Relaxed point defects in YTa7O19 (P-6c2)

Each is one defect in a periodic cell, named by the atoms that it adds and removes. Nearby atoms may have rearranged, and its site needn't be the most stable one. Unless it was free, the lattice is the bulk crystal's, which may come from another functional.

One interstitial Al atom (AlO114Ta42Y6, charge +3), loosely relaxed in r2SCAN:
163
Lattice="9.3167 5.379 0 0 10.758 0 0 0 19.904" pbc="T T T"
Ta 3.116 8.962 0.006
O 5.157 4.885 1.119
O 2.517 7.414 1.141
O 8.743 7.469 1.128
O 4.751 9.254 1.12
O 2.079 10.262 1.126
O 8.268 10.31 1.068
O 5.579 12.78 1.099
O 7.871 14.507 1.082
O 1.612 3.907 1.153
O 0.03 0.033 2.54
O 6.18 10.762 2.628
O 3.116 5.443 2.696
O 3.82 3.09 3.037
O 0.691 5.858 2.989
O 4.922 7.195 3.039
O 0.705 8.567 3.025
Ta 8.158 10.495 2.978
Ta 5.279 12.573 2.998
Ta 8.134 14.65 2.964
O 1.5 1.804 3.087
Ta 2.002 3.763 3.112
Ta 5.1 5.293 3.096
O 7.098 5.761 3.088
Ta 2.083 7.195 3.093
Ta 8.554 7.2 3.106
O 7.088 8.604 3.058
Ta 5.099 9.108 3.1
Ta 1.999 10.594 3.107
O 3.846 11.24 3.129
O 6.175 3.607 3.218
O 7.701 12.55 3.154
O 3.119 8.924 3.298
O 0.024 3.617 3.45
O 2.116 4.121 4.981
O 4.826 5.142 4.982
O 8.697 6.86 4.98
O 2.357 6.989 4.98
O 5.203 9.448 4.98
O 1.608 10.466 4.981
O 7.963 10.818 4.981
O 5.745 12.434 4.981
Al 7.555 12.584 4.98
O 8.157 14.307 4.981
O 0.022 3.614 6.51
O 6.176 3.609 6.745
O 3.118 8.925 6.662
Ta 2 3.769 6.85
O 3.849 11.239 6.829
O 7.702 12.55 6.808
O 1.502 1.806 6.875
O 3.818 3.088 6.926
Ta 5.104 5.299 6.867
O 7.097 5.766 6.877
Ta 2.083 7.195 6.869
O 4.92 7.199 6.92
Ta 8.554 7.197 6.856
O 0.698 8.552 6.939
O 7.087 8.605 6.903
Ta 5.098 9.113 6.86
Ta 2.003 10.6 6.854
O 0.698 5.845 6.969
Ta 8.158 10.492 6.983
Ta 5.281 12.576 6.963
Ta 8.136 14.647 6.996
O 3.119 5.444 7.269
O 6.18 10.763 7.335
O 0.032 0.029 7.411
O 1.612 3.904 8.81
O 5.16 4.889 8.844
O 2.518 7.414 8.82
O 8.746 7.464 8.832
O 4.749 9.256 8.841
O 2.077 10.264 8.833
O 8.271 10.31 8.893
O 5.58 12.781 8.862
O 7.872 14.51 8.879
Ta 0.028 3.582 10.006
Ta 6.168 3.611 10.024
Y 3.097 5.413 9.973
Ta 3.115 8.963 9.954
Y 0.051 10.77 10.021
Y 6.188 10.746 10.054
O 0.627 2.033 11.048
O 7.251 4.891 11.026
O 4.535 3.85 11.057
O 1.079 4.875 11.066
O 3.685 7.411 11.056
O 1.476 9.24 11.051
O 7.685 9.219 11.058
O 4.153 10.243 11.069
O 6.765 12.8 11.062
O 9.314 5.384 12.514
O 6.214 10.76 12.54
O 3.109 5.383 12.569
O 2.334 3.104 13.018
O 5.473 5.868 12.985
O 1.519 7.187 12.999
O 7.785 7.171 13.005
O 5.452 8.508 13.002
O 2.323 11.203 13.014
O 8.552 11.244 12.995
O 4.635 12.544 13.006
O 8.526 13.918 12.996
Ta 0.854 1.791 13.067
Ta 4.198 3.71 13.067
Ta 7.337 5.223 13.059
Ta 1.118 5.259 13.063
Ta 3.994 7.167 13.057
Ta 1.127 9.117 13.055
Ta 7.333 9.101 13.058
Ta 4.22 10.607 13.063
Ta 7.078 12.558 13.058
O 0.01 3.6 13.245
O 6.196 3.594 13.236
O 3.112 8.958 13.266
O 0.608 1.544 14.933
O 4.147 4.066 14.933
O 1.451 5.151 14.933
O 7.644 5.152 14.934
O 3.748 6.93 14.932
O 1.018 9.439 14.932
O 7.262 9.444 14.931
O 4.573 10.517 14.931
O 6.828 12.332 14.933
O 0.013 3.601 16.621
O 6.195 3.597 16.635
O 3.112 8.958 16.595
Ta 0.853 1.79 16.798
O 2.335 3.1 16.849
Ta 4.196 3.707 16.796
Ta 7.337 5.229 16.807
Ta 1.12 5.261 16.802
Ta 3.995 7.169 16.807
Ta 1.127 9.12 16.809
Ta 7.336 9.108 16.803
Ta 4.223 10.604 16.8
Ta 7.079 12.56 16.804
O 5.478 5.877 16.88
O 1.52 7.188 16.869
O 7.787 7.176 16.863
O 5.451 8.516 16.863
O 2.322 11.199 16.851
O 8.551 11.242 16.868
O 4.635 12.543 16.858
O 8.528 13.917 16.869
O 3.112 5.383 17.293
O 6.215 10.763 17.326
O 9.314 5.385 17.353
O 0.631 2.034 18.818
O 4.534 3.852 18.808
O 1.081 4.876 18.799
O 7.251 4.893 18.841
O 3.687 7.412 18.809
O 1.478 9.241 18.813
O 7.687 9.222 18.806
O 4.153 10.243 18.796
O 6.765 12.8 18.804
Ta 6.166 3.612 19.839
Y 6.189 10.745 19.807
Y 0.053 10.772 19.847
Ta 0.027 3.583 19.857
Y 3.097 5.414 19.891

One interstitial Al atom (AlO114Ta42Y6, charge +1), loosely relaxed in r2SCAN:
163
Lattice="9.3167 5.379 0 0 10.758 0 0 0 19.904" pbc="T T T"
Ta 3.115 8.962 0.014
O 1.625 3.908 1.137
O 5.16 4.9 1.098
O 2.514 7.415 1.12
O 8.738 7.466 1.104
O 4.766 9.248 1.091
O 2.085 10.28 1.089
O 8.275 10.311 1.05
O 5.583 12.762 1.066
O 7.867 14.526 1.063
O 0.021 0.034 2.525
O 6.188 10.768 2.621
O 3.115 5.435 2.698
O 3.805 3.074 3.037
O 0.687 5.87 2.987
O 4.899 7.207 3.033
O 0.711 8.587 3.038
Ta 8.156 10.5 2.985
Ta 5.27 12.575 3
Ta 8.128 14.65 2.97
O 1.495 1.803 3.065
Ta 1.992 3.756 3.111
Ta 5.1 5.308 3.092
O 7.092 5.778 3.084
Ta 2.085 7.189 3.095
Ta 8.539 7.199 3.109
O 7.075 8.602 3.059
Ta 5.09 9.134 3.097
Ta 1.986 10.579 3.096
O 3.85 11.216 3.099
O 6.163 3.608 3.173
O 7.71 12.558 3.157
O 3.116 8.923 3.271
O 0.021 3.621 3.436
O 2.127 4.107 4.981
O 4.87 5.148 4.982
O 8.695 6.863 4.98
O 2.354 6.998 4.981
O 5.204 9.438 4.979
O 1.673 10.516 4.982
O 7.952 10.817 4.982
O 5.73 12.419 4.981
Al 7.54 12.587 4.98
O 8.111 14.332 4.982
O 0.023 3.619 6.527
O 3.117 8.92 6.692
O 6.161 3.61 6.79
O 7.706 12.56 6.805
O 1.493 1.801 6.896
O 3.8 3.063 6.927
Ta 1.994 3.758 6.85
Ta 5.106 5.317 6.872
O 7.096 5.78 6.878
Ta 2.081 7.188 6.867
O 4.91 7.212 6.93
Ta 8.545 7.196 6.852
O 0.707 8.581 6.923
O 7.08 8.608 6.899
Ta 5.09 9.139 6.861
Ta 1.989 10.58 6.866
O 3.854 11.21 6.861
O 0.687 5.866 6.972
Ta 8.155 10.497 6.975
Ta 5.272 12.577 6.961
Ta 8.128 14.651 6.992
O 3.12 5.436 7.258
O 6.189 10.769 7.346
O 0.024 0.031 7.438
O 1.626 3.908 8.824
O 2.515 7.412 8.84
O 5.16 4.903 8.864
O 8.738 7.468 8.856
O 4.768 9.247 8.871
O 2.089 10.281 8.873
O 8.278 10.314 8.911
O 5.583 12.763 8.896
O 7.865 14.524 8.899
Ta 3.118 8.961 9.944
Ta 0.019 3.586 9.99
Ta 6.167 3.6 10.005
Y 3.097 5.411 9.978
Y 6.188 10.75 10.045
Y 0.046 10.772 10.016
O 7.251 4.882 11.045
O 0.628 2.033 11.059
O 4.535 3.847 11.068
O 1.081 4.876 11.078
O 3.693 7.407 11.068
O 1.475 9.229 11.063
O 7.685 9.22 11.073
O 4.154 10.245 11.084
O 6.781 12.799 11.081
O 0.001 0.002 12.521
O 3.111 5.381 12.576
O 6.216 10.757 12.552
O 2.336 3.104 13.023
O 5.472 5.861 12.992
O 1.525 7.184 13.006
O 7.783 7.167 13.007
O 5.457 8.497 13.007
O 2.325 11.204 13.019
O 8.559 11.246 13.003
O 4.631 12.544 13.01
O 8.533 13.915 13.006
Ta 0.855 1.79 13.063
Ta 4.204 3.71 13.066
Ta 7.339 5.217 13.056
Ta 1.121 5.253 13.062
Ta 3.993 7.165 13.057
Ta 1.13 9.114 13.053
Ta 7.333 9.095 13.057
Ta 4.22 10.609 13.061
Ta 7.085 12.554 13.058
O 0.009 3.598 13.254
O 6.199 3.588 13.252
O 3.116 8.958 13.274
O 0.606 1.545 14.932
O 4.145 4.07 14.934
O 1.458 5.142 14.933
O 7.653 5.148 14.933
O 3.743 6.927 14.933
O 1.024 9.444 14.931
O 7.265 9.446 14.931
O 4.58 10.507 14.931
O 6.821 12.323 14.933
O 0.013 3.599 16.612
O 6.197 3.592 16.618
O 3.115 8.957 16.588
Ta 0.854 1.79 16.801
O 2.337 3.098 16.844
Ta 4.2 3.705 16.799
Ta 7.336 5.222 16.809
Ta 1.121 5.258 16.804
Ta 3.994 7.167 16.809
Ta 1.131 9.119 16.808
Ta 7.336 9.102 16.804
Ta 4.223 10.604 16.801
O 2.322 11.197 16.843
Ta 7.085 12.559 16.805
O 5.477 5.873 16.873
O 1.524 7.186 16.861
O 7.786 7.172 16.858
O 5.455 8.507 16.858
O 8.557 11.245 16.861
O 4.631 12.541 16.854
O 8.534 13.916 16.858
O 3.113 5.381 17.286
O 9.315 5.383 17.345
O 6.218 10.76 17.314
O 0.631 2.034 18.806
O 4.534 3.849 18.797
O 1.083 4.878 18.788
O 7.249 4.885 18.82
O 3.694 7.409 18.796
O 1.476 9.231 18.8
O 7.686 9.223 18.792
O 4.153 10.247 18.78
O 6.781 12.8 18.785
Y 0.045 10.774 19.847
Y 6.187 10.751 19.818
Ta 0.019 3.586 19.872
Ta 6.166 3.601 19.858
Y 3.098 5.412 19.894

One interstitial Al atom (AlO114Ta42Y6, charge +2, atomic moments summing to 0.8 μB), loosely relaxed in r2SCAN:
163
Lattice="9.3167 5.379 0 0 10.758 0 0 0 19.904" pbc="T T T"
Ta 3.115 8.962 0.011
O 1.619 3.907 1.144
O 5.159 4.892 1.107
O 2.516 7.413 1.128
O 8.743 7.467 1.116
O 4.758 9.251 1.106
O 2.083 10.27 1.109
O 8.272 10.309 1.058
O 5.583 12.772 1.082
O 7.868 14.515 1.071
O 0.028 0.032 2.532
O 6.183 10.764 2.625
O 3.118 5.441 2.696
O 3.811 3.083 3.036
O 0.691 5.857 2.987
O 4.914 7.202 3.035
O 0.704 8.571 3.028
Ta 8.156 10.495 2.983
Ta 5.277 12.575 3
Ta 8.132 14.65 2.965
O 1.498 1.804 3.078
Ta 1.996 3.764 3.112
Ta 5.101 5.302 3.093
O 7.095 5.77 3.082
Ta 2.081 7.193 3.094
Ta 8.546 7.197 3.108
O 7.082 8.603 3.058
Ta 5.094 9.121 3.099
Ta 1.995 10.59 3.102
O 3.846 11.23 3.115
O 6.169 3.608 3.196
O 7.704 12.555 3.155
O 3.118 8.924 3.283
O 0.022 3.616 3.445
O 2.123 4.118 4.98
O 4.849 5.147 4.982
O 8.695 6.858 4.98
O 2.353 6.994 4.981
O 5.203 9.444 4.98
O 1.638 10.485 4.981
O 7.96 10.818 4.981
O 5.738 12.426 4.981
Al 7.548 12.585 4.98
O 8.136 14.319 4.98
O 0.021 3.615 6.515
O 3.117 8.925 6.678
O 6.17 3.61 6.766
Ta 1.995 3.768 6.849
O 3.848 11.231 6.845
O 7.705 12.555 6.806
O 1.499 1.806 6.884
O 3.811 3.083 6.925
Ta 5.102 5.305 6.87
O 7.095 5.772 6.88
Ta 2.082 7.194 6.867
O 4.913 7.204 6.925
Ta 8.547 7.196 6.854
O 0.7 8.562 6.934
O 7.083 8.604 6.905
Ta 5.094 9.123 6.861
Ta 1.998 10.596 6.86
O 0.696 5.849 6.972
Ta 8.157 10.494 6.978
Ta 5.277 12.578 6.961
Ta 8.133 14.649 6.996
O 3.119 5.442 7.268
O 6.183 10.766 7.338
O 0.029 0.03 7.423
O 1.619 3.906 8.818
O 2.517 7.414 8.832
O 8.744 7.466 8.845
O 5.161 4.894 8.855
O 4.758 9.253 8.855
O 2.082 10.272 8.851
O 8.274 10.311 8.904
O 5.584 12.773 8.879
O 7.869 14.517 8.889
Ta 3.115 8.962 9.95
Ta 0.024 3.583 9.998
Ta 6.167 3.606 10.017
Y 3.096 5.413 9.97
Y 6.188 10.749 10.048
Y 0.047 10.771 10.017
O 7.251 4.887 11.035
O 0.627 2.033 11.055
O 4.534 3.849 11.063
O 1.081 4.874 11.073
O 3.688 7.41 11.063
O 1.476 9.236 11.057
O 7.685 9.22 11.066
O 4.154 10.243 11.076
O 6.773 12.799 11.072
O 9.315 5.383 12.518
O 6.215 10.76 12.546
O 3.111 5.382 12.576
O 2.336 3.1 13.021
O 5.475 5.869 12.989
O 1.52 7.186 13.001
O 7.786 7.171 13.007
O 5.454 8.507 13.006
O 2.323 11.2 13.017
O 8.554 11.244 13
O 4.634 12.543 13.009
O 8.529 13.917 13.002
Ta 0.854 1.79 13.065
Ta 4.199 3.708 13.067
Ta 7.338 5.221 13.057
Ta 1.119 5.258 13.061
Ta 3.995 7.166 13.057
Ta 1.128 9.117 13.054
Ta 7.335 9.101 13.058
Ta 4.221 10.605 13.062
Ta 7.08 12.557 13.058
O 0.011 3.599 13.25
O 6.196 3.593 13.242
O 3.113 8.957 13.271
O 0.608 1.544 14.932
O 4.146 4.066 14.933
O 1.453 5.148 14.932
O 7.647 5.15 14.933
O 3.746 6.929 14.932
O 1.02 9.44 14.932
O 7.264 9.446 14.931
O 4.575 10.513 14.932
O 6.824 12.329 14.932
O 0.014 3.6 16.615
O 6.195 3.595 16.626
O 3.113 8.956 16.592
Ta 0.853 1.789 16.799
O 2.337 3.096 16.846
Ta 4.197 3.704 16.797
Ta 7.337 5.225 16.809
Ta 1.12 5.26 16.803
Ta 3.997 7.167 16.807
Ta 1.128 9.119 16.81
Ta 7.338 9.107 16.804
Ta 4.223 10.601 16.801
O 2.322 11.197 16.847
Ta 7.08 12.56 16.805
O 5.48 5.878 16.876
O 1.518 7.187 16.866
O 7.788 7.174 16.859
O 5.453 8.514 16.859
O 8.551 11.241 16.863
O 4.635 12.541 16.856
O 8.53 13.916 16.864
O 3.112 5.382 17.286
O 9.314 5.383 17.348
O 6.216 10.762 17.32
O 0.629 2.033 18.811
O 4.535 3.851 18.801
O 1.082 4.876 18.792
O 7.251 4.888 18.831
O 3.69 7.41 18.801
O 1.477 9.238 18.807
O 7.687 9.223 18.798
O 4.153 10.243 18.788
O 6.773 12.8 18.793
Ta 6.167 3.605 19.848
Y 6.189 10.749 19.816
Y 0.048 10.772 19.85
Ta 0.023 3.584 19.866
Y 3.096 5.413 19.894

One interstitial C atom (CO114Ta42Y6, charge +2), loosely relaxed in r2SCAN:
163
Lattice="9.3167 5.379 0 0 10.758 0 0 0 19.904" pbc="T T T"
Ta 3.139 8.94 0.013
Ta 6.179 14.316 0.037
C 9.281 7.68 0.062
Ta 0.015 4.445 0.193
O 8.578 6.942 0.86
O 1.807 4.087 0.975
O 5.165 4.885 1.115
O 2.587 7.385 1.123
O 4.762 9.26 1.136
O 2.029 10.156 1.099
O 8.132 10.965 1.107
O 5.544 12.762 1.137
O 7.825 14.437 1.155
O 9.173 9.04 2.509
O 9.284 16.11 2.619
O 3.104 5.401 2.71
O 6.164 10.786 2.759
O 1.355 1.852 2.997
O 3.763 3.163 3.026
Ta 1.883 3.809 3.03
O 6.948 8.404 3.02
O 3.704 11.317 3.009
Ta 5.073 5.209 3.122
O 0.799 5.778 3.11
O 7.01 5.777 3.061
O 4.667 7.148 3.075
Ta 2.268 7.198 3.12
Ta 8.471 7.166 3.096
O 0.782 8.536 3.051
Ta 5.13 9.055 3.111
Ta 1.916 10.568 3.107
Ta 5.158 12.555 3.111
Ta 8.151 10.76 3.188
Ta 8.146 14.54 3.18
O 3.123 8.982 3.325
O 7.898 12.6 3.329
O 6.165 14.296 3.292
O 1.846 3.967 4.918
O 8.649 7.127 4.933
O 4.765 5.111 4.992
O 2.478 6.938 4.99
O 5.177 9.423 4.982
O 7.967 10.357 4.999
O 1.635 10.553 4.977
O 5.488 12.328 4.976
O 8.274 14.896 5.024
O 3.101 8.972 6.638
O 6.2 14.324 6.67
Ta 1.949 3.751 6.846
O 9.283 8.963 6.769
O 1.51 1.796 6.899
O 3.825 3.121 6.877
Ta 5.091 5.229 6.873
O 0.779 5.823 6.91
O 6.979 5.833 6.896
Ta 2.249 7.18 6.865
O 4.642 7.16 6.913
Ta 8.445 7.171 6.9
O 0.767 8.507 6.922
Ta 5.095 9.094 6.86
Ta 1.971 10.615 6.879
Ta 8.199 10.632 6.912
O 3.83 11.237 6.935
O 7.812 12.545 6.86
Ta 5.29 12.55 6.861
Ta 8.188 14.483 6.895
O 6.947 8.454 6.951
O 3.092 5.367 7.332
O 6.198 10.762 7.311
O 9.299 5.378 7.378
O 1.631 3.846 8.846
O 5.141 4.858 8.849
O 4.738 9.242 8.843
O 5.615 12.778 8.845
O 2.531 7.396 8.853
O 8.689 7.399 8.873
O 2.045 10.239 8.855
O 8.246 10.275 8.874
O 7.841 14.599 8.859
Ta 3.113 8.948 9.948
Y 3.11 5.369 9.961
Ta 9.315 8.959 9.951
Y 6.195 10.756 9.988
Ta 6.19 14.33 9.97
Y 9.305 16.112 9.962
O 0.61 2.029 11.048
O 4.568 3.851 11.078
O 1.056 4.866 11.061
O 7.257 4.852 11.068
O 3.694 7.402 11.076
O 1.463 9.208 11.054
O 7.691 9.216 11.08
O 4.162 10.224 11.071
O 6.779 12.783 11.068
O 0.008 10.745 12.532
O 3.117 5.378 12.593
O 6.212 10.745 12.561
Ta 0.866 1.779 13.008
O 2.341 3.101 12.969
Ta 1.122 5.221 13.03
O 5.485 5.86 12.991
O 1.493 7.15 13.022
O 7.799 7.167 13.013
O 5.473 8.504 13.037
Ta 1.114 9.071 13.015
Ta 4.219 10.595 13.048
O 2.345 11.224 13
O 8.532 11.188 13.017
O 4.66 12.537 13
O 8.528 13.88 12.997
Ta 4.214 3.705 13.072
Ta 7.346 5.221 13.052
Ta 4.02 7.164 13.056
Ta 7.357 9.116 13.063
Ta 7.059 12.545 13.055
O 0.024 3.574 13.245
O 6.206 3.59 13.299
O 3.106 8.943 13.27
O 1.435 5.06 14.929
O 7.68 5.178 14.947
O 3.8 6.899 14.935
O 1.014 9.479 14.886
O 4.589 10.495 14.918
O 6.818 12.302 14.93
O 0.685 1.618 14.963
O 4.087 3.993 14.96
O 7.365 9.365 14.993
O 6.163 3.62 16.588
O 3.151 8.893 16.556
Ta 1.123 5.383 16.748
O 1.428 7.226 16.676
Ta 1.179 9.163 16.734
Ta 0.828 1.738 16.793
Ta 4.149 3.584 16.827
Ta 7.382 5.183 16.819
Ta 4.133 7.149 16.797
Ta 4.278 10.509 16.79
O 2.31 11.084 16.843
O 8.505 11.188 16.782
O 4.71 12.47 16.832
Ta 7.037 12.588 16.796
O 0.141 3.613 16.909
O 5.62 5.994 16.906
O 7.923 7.201 16.949
O 5.507 8.59 16.889
Ta 7.454 9.175 16.864
O 8.511 13.929 16.853
O 2.395 2.897 17.034
O 3.13 5.369 17.25
O 0.021 10.715 17.358
O 6.241 10.76 17.353
O 4.581 3.839 18.775
O 7.254 4.777 18.822
O 1.052 5.374 18.826
O 3.77 7.419 18.76
O 1.514 9.048 18.76
O 4.117 10.253 18.795
O 6.753 12.804 18.791
O 7.785 9.462 18.931
O 0.622 1.673 19.052
Y 3.265 5.448 19.813
Y 6.09 10.855 19.846
Y 9.31 15.616 19.87

One interstitial C atom (CO114Ta42Y6, charge +4), loosely relaxed in r2SCAN:
163
Lattice="9.3167 5.379 0 0 10.758 0 0 0 19.904" pbc="T T T"
O 5.333 12.849 1.025
O 1.676 3.863 1.131
O 5.135 4.894 1.133
O 4.737 9.207 1.106
O 2.046 10.235 1.139
O 8.303 10.202 1.108
O 7.824 14.617 1.118
O 2.548 7.351 1.153
O 8.809 7.389 1.153
O 6.24 10.703 2.454
O 0.062 10.703 2.73
O 3.159 5.298 2.766
Ta 5.535 12.491 2.801
O 1.63 1.852 3.013
O 0.752 5.73 3.004
O 7.044 5.842 3.016
O 3.99 11.217 3.012
O 7.604 12.504 3.012
Ta 1.872 3.816 3.117
Ta 5.17 5.39 3.078
Ta 8.494 7.142 3.096
Ta 2.153 7.151 3.094
O 4.747 7.237 3.057
O 0.614 8.296 3.068
O 7.009 8.554 3.09
Ta 5.057 9.151 3.088
Ta 8.158 10.511 3.078
Ta 2.074 10.697 3.079
Ta 8.168 14.483 3.076
O 6.111 3.569 3.177
O 3.056 8.96 3.279
O 9.293 8.936 3.412
O 3.784 2.915 3.801
C 4.207 2.586 4.973
O 1.936 4.195 4.971
O 4.951 5.179 4.976
O 8.742 6.878 4.971
O 2.453 6.954 4.975
O 5.155 9.535 4.976
O 1.789 10.585 4.975
O 7.811 10.618 4.972
O 5.245 12.579 4.973
O 8.113 14.73 4.973
O 3.77 2.901 6.139
O 9.292 8.933 6.523
O 3.053 8.956 6.673
O 6.103 3.567 6.772
Ta 1.871 3.818 6.826
Ta 8.506 7.135 6.85
O 1.613 1.85 6.936
Ta 5.175 5.393 6.876
O 0.752 5.718 6.943
O 7.05 5.839 6.928
Ta 2.145 7.147 6.854
O 4.758 7.238 6.897
O 0.604 8.281 6.881
O 7.016 8.559 6.859
Ta 5.056 9.149 6.861
Ta 8.15 10.5 6.866
Ta 2.075 10.695 6.87
O 3.988 11.216 6.939
O 7.596 12.5 6.929
Ta 8.162 14.479 6.869
Ta 5.531 12.488 7.146
O 3.161 5.296 7.176
O 0.064 10.694 7.21
O 6.237 10.7 7.501
O 1.676 3.86 8.814
O 5.137 4.898 8.818
O 2.546 7.346 8.795
O 8.808 7.386 8.793
O 4.734 9.206 8.844
O 2.043 10.235 8.81
O 8.308 10.204 8.839
O 7.82 14.615 8.827
O 5.331 12.848 8.922
Ta 0.036 3.569 9.969
Ta 6.217 3.682 10.04
Y 3.095 5.381 10.034
Ta 3.098 8.931 9.953
Y 0.041 10.755 10.014
Y 6.213 10.643 10.089
O 0.603 2.012 11.049
O 7.248 4.95 11.036
O 1.464 9.216 11.04
O 7.691 9.183 11.048
O 6.781 12.811 10.983
O 4.564 3.905 11.068
O 1.061 4.848 11.059
O 3.669 7.401 11.06
O 4.139 10.202 11.055
O 6.208 10.757 12.494
O 9.312 16.129 12.521
O 3.099 5.381 12.569
O 2.348 3.087 12.999
O 5.476 5.889 13.003
O 1.484 7.172 12.986
O 7.773 7.179 13.021
O 5.44 8.535 12.998
O 2.341 11.205 12.991
O 8.515 11.202 12.981
O 4.675 12.538 12.989
Ta 7.046 12.559 13.04
O 8.514 13.89 12.965
Ta 0.867 1.777 13.056
Ta 4.196 3.704 13.062
Ta 7.337 5.246 13.071
Ta 1.102 5.25 13.06
Ta 3.997 7.17 13.062
Ta 1.104 9.092 13.05
Ta 7.349 9.115 13.059
Ta 4.216 10.585 13.055
O 6.198 3.606 13.208
O 0.017 3.584 13.259
O 3.094 8.948 13.271
O 0.629 1.526 14.925
O 4.157 4.06 14.927
O 7.671 5.126 14.926
O 1.444 5.15 14.926
O 3.723 6.922 14.927
O 0.999 9.415 14.926
O 7.243 9.464 14.924
O 4.567 10.529 14.925
O 6.856 12.352 14.926
O 0.02 3.588 16.592
O 6.197 3.61 16.644
O 3.096 8.947 16.581
Ta 0.864 1.779 16.795
Ta 4.194 3.702 16.791
Ta 7.339 5.248 16.783
Ta 1.103 5.257 16.793
O 5.483 5.899 16.848
Ta 4.002 7.171 16.792
O 7.78 7.182 16.829
Ta 1.107 9.098 16.802
Ta 7.352 9.12 16.79
Ta 4.219 10.584 16.796
Ta 7.046 12.563 16.812
O 2.349 3.083 16.855
O 1.481 7.176 16.867
O 5.442 8.54 16.852
O 2.34 11.202 16.858
O 8.515 11.205 16.869
O 4.676 12.538 16.864
O 8.514 13.896 16.888
O 3.101 5.384 17.28
O 9.314 16.132 17.332
O 6.21 10.76 17.357
O 0.605 2.015 18.803
O 4.565 3.911 18.783
O 1.062 4.853 18.792
O 7.249 4.956 18.817
O 3.673 7.402 18.792
O 1.467 9.22 18.813
O 7.694 9.188 18.801
O 4.142 10.203 18.798
O 6.783 12.815 18.869
Ta 6.219 3.687 19.812
Y 3.096 5.383 19.822
Y 6.215 10.645 19.763
Y 0.044 10.757 19.843
Ta 0.036 3.57 19.88
Ta 3.1 8.933 19.898

One interstitial C atom (CO114Ta42Y6), loosely relaxed in r2SCAN:
163
Lattice="9.3167 5.379 0 0 10.758 0 0 0 19.904" pbc="T T T"
Ta 6.187 14.319 0.01
Y 3.146 5.414 0.107
Y 6.184 10.76 0.104
O 7.76 6.852 0.911
O 1.604 3.865 1.035
O 8.316 10.32 1.041
O 5.202 4.844 1.136
O 2.55 7.429 1.117
C 8.602 7.778 1.101
O 4.742 9.208 1.117
O 2.064 10.208 1.08
O 5.6 12.771 1.113
O 7.842 14.545 1.096
O 9.283 5.394 2.522
O 3.085 5.347 2.569
O 6.229 10.717 2.591
O 1.589 1.768 2.978
O 3.878 3.13 3.038
Ta 1.914 3.682 2.981
O 0.789 5.874 3.017
O 6.893 8.379 3.048
O 0.795 8.557 3.042
Ta 8.264 10.646 3.024
O 3.856 11.187 3.028
O 7.814 12.556 3.032
O 4.604 7.124 3.079
Ta 8.345 7.119 3.097
Ta 2.282 7.165 3.11
Ta 5.072 9.076 3.106
Ta 1.945 10.577 3.069
Ta 5.309 12.499 3.109
Ta 8.177 14.501 3.104
Ta 5.055 5.131 3.152
O 6.94 5.681 3.246
O 3.103 8.96 3.334
O 6.197 14.26 3.338
O 9.293 8.978 3.365
O 2.083 4.019 4.93
O 7.886 10.552 4.943
O 4.72 5.109 5.024
O 2.473 6.922 4.987
O 8.733 6.945 4.989
O 5.185 9.44 4.975
O 1.664 10.537 4.963
O 5.562 12.279 4.985
O 8.322 14.774 4.989
O 3.11 8.955 6.635
O 6.21 14.342 6.647
O 0.012 3.594 6.672
Ta 2.001 3.751 6.779
Ta 8.491 7.172 6.827
Ta 1.994 10.617 6.843
Ta 8.185 10.605 6.801
O 1.551 1.793 6.891
O 3.861 3.088 6.922
Ta 5.12 5.258 6.879
O 0.771 5.833 6.878
O 7.002 5.834 6.9
Ta 2.225 7.17 6.864
O 4.705 7.182 6.922
O 0.77 8.496 6.932
O 7.002 8.519 6.884
Ta 5.102 9.118 6.851
O 3.879 11.202 6.916
Ta 5.34 12.557 6.863
O 7.778 12.551 6.912
Ta 8.196 14.485 6.863
O 3.111 5.378 7.355
O 0.009 10.753 7.365
O 6.214 10.758 7.356
O 1.65 3.857 8.841
O 4.757 9.236 8.85
O 2.068 10.251 8.846
O 8.272 10.258 8.847
O 5.168 4.869 8.854
O 2.534 7.411 8.851
O 8.734 7.406 8.863
O 5.637 12.79 8.854
O 7.853 14.615 8.857
Y 0.007 0.013 9.929
Ta 0.02 3.593 9.897
Y 3.109 5.367 9.919
Ta 3.123 8.976 9.942
Y 6.236 10.762 9.937
Ta 6.225 14.338 9.964
O 0.609 2.04 11.073
O 4.581 3.866 11.066
O 1.069 4.884 11.055
O 7.286 4.872 11.065
O 3.701 7.416 11.062
O 1.474 9.246 11.063
O 7.687 9.235 11.067
O 4.173 10.248 11.069
O 6.803 12.791 11.068
O 3.121 5.393 12.583
O 0.017 10.767 12.577
O 6.219 10.766 12.581
Ta 0.869 1.801 13.033
O 2.349 3.125 12.989
Ta 4.224 3.723 13.045
Ta 1.128 5.238 13.012
Ta 7.351 5.239 13.046
O 5.485 5.879 12.979
O 1.518 7.171 13.015
Ta 4.016 7.181 13.029
O 7.786 7.185 13.01
O 5.472 8.528 13.038
Ta 1.123 9.096 13.026
Ta 7.365 9.13 13.026
O 8.549 11.219 12.988
O 2.354 11.251 13.031
O 4.668 12.556 13.001
O 8.549 13.891 13.001
Ta 4.232 10.612 13.058
Ta 7.071 12.558 13.066
O 0.025 3.597 13.205
O 3.115 8.965 13.249
O 6.218 3.605 13.268
O 4.139 4.057 14.925
O 1.363 5.067 14.935
O 7.686 5.149 14.928
O 3.761 6.943 14.907
O 1.058 9.49 14.905
O 4.551 10.538 14.936
O 6.853 12.321 14.936
O 0.637 1.73 14.995
O 7.416 9.393 14.968
O 3.162 9.002 16.589
O 6.213 14.312 16.574
Ta 4.231 3.739 16.806
Ta 7.334 5.196 16.801
Ta 1.186 5.291 16.793
O 5.482 5.845 16.843
O 1.644 7.218 16.766
Ta 3.959 7.171 16.785
O 7.844 7.171 16.84
O 5.48 8.438 16.848
Ta 7.266 9.062 16.812
Ta 1.178 9.174 16.768
Ta 4.229 10.677 16.817
O 8.661 11.344 16.836
Ta 7.173 12.56 16.816
O 8.585 13.947 16.831
Ta 0.83 1.813 16.859
O 2.284 3.178 16.882
O 2.279 11.197 16.89
O 4.51 12.575 16.875
O 3.148 5.393 17.223
O 9.312 9.049 17.212
O 6.226 10.782 17.164
O 0.005 0.007 17.353
O 4.568 3.874 18.791
O 7.264 4.774 18.761
O 3.721 7.399 18.783
O 1.483 9.16 18.775
O 4.198 10.247 18.782
O 6.772 12.751 18.77
O 1.189 5.231 18.858
O 7.481 9.266 18.85
O 0.6 1.958 18.969
Ta 0.016 3.779 19.524
Y 0.004 10.547 19.822
Ta 3.135 8.941 19.887
